Relaxed structures: AuZn3 with Ni on 2 of 8 Au sites and Sn on 7 of 24 Zn sites

The cell and atoms relaxed within their starting symmetry. The learned potential PET-MAD chose the sites of any additives.

The crystal (Au6Ni2Sn7Zn17), relaxed in r2SCAN:
32
Lattice="8.7005 0.8999 -0.2308 0.8391 8.1983 -0.0838 -0.1998 -0.0583 7.9473" pbc="T T T"
Au 5.022 6.319 -0.128
Au 4.345 2.263 -0.001
Sn 8.76 8.001 0.931
Zn 2.737 0.293 1.241
Zn 6.181 8.394 1.33
Zn 3.462 4.433 1.419
Zn 6.015 4.287 1.596
Au 0.871 4.525 1.882
Sn 0.5 1.737 2.243
Zn 4.822 6.547 2.515
Zn 4.323 2.236 2.646
Sn 7.406 5.751 3.637
Ni 4.643 4.409 3.849
Sn 2.264 6.154 3.769
Au 2.516 0.577 3.942
Sn 6.9 2.637 3.936
Zn 2.301 3.311 3.996
Au 6.441 8.369 3.967
Zn 4.693 6.628 5.153
Zn 4.338 2.246 5.321
Zn 0.626 1.768 5.628
Sn 8.809 8.161 5.648
Au 0.749 4.467 5.901
Zn 6.042 4.586 5.865
Zn 3.396 4.408 6.351
Zn 2.609 0.343 6.584
Zn 6.19 8.26 6.672
Sn 6.95 2.728 7.528
Zn 7.542 5.616 7.638
Zn 2.187 6.307 7.727
Ni 0.468 0.512 7.819
Zn 1.559 2.831 7.829
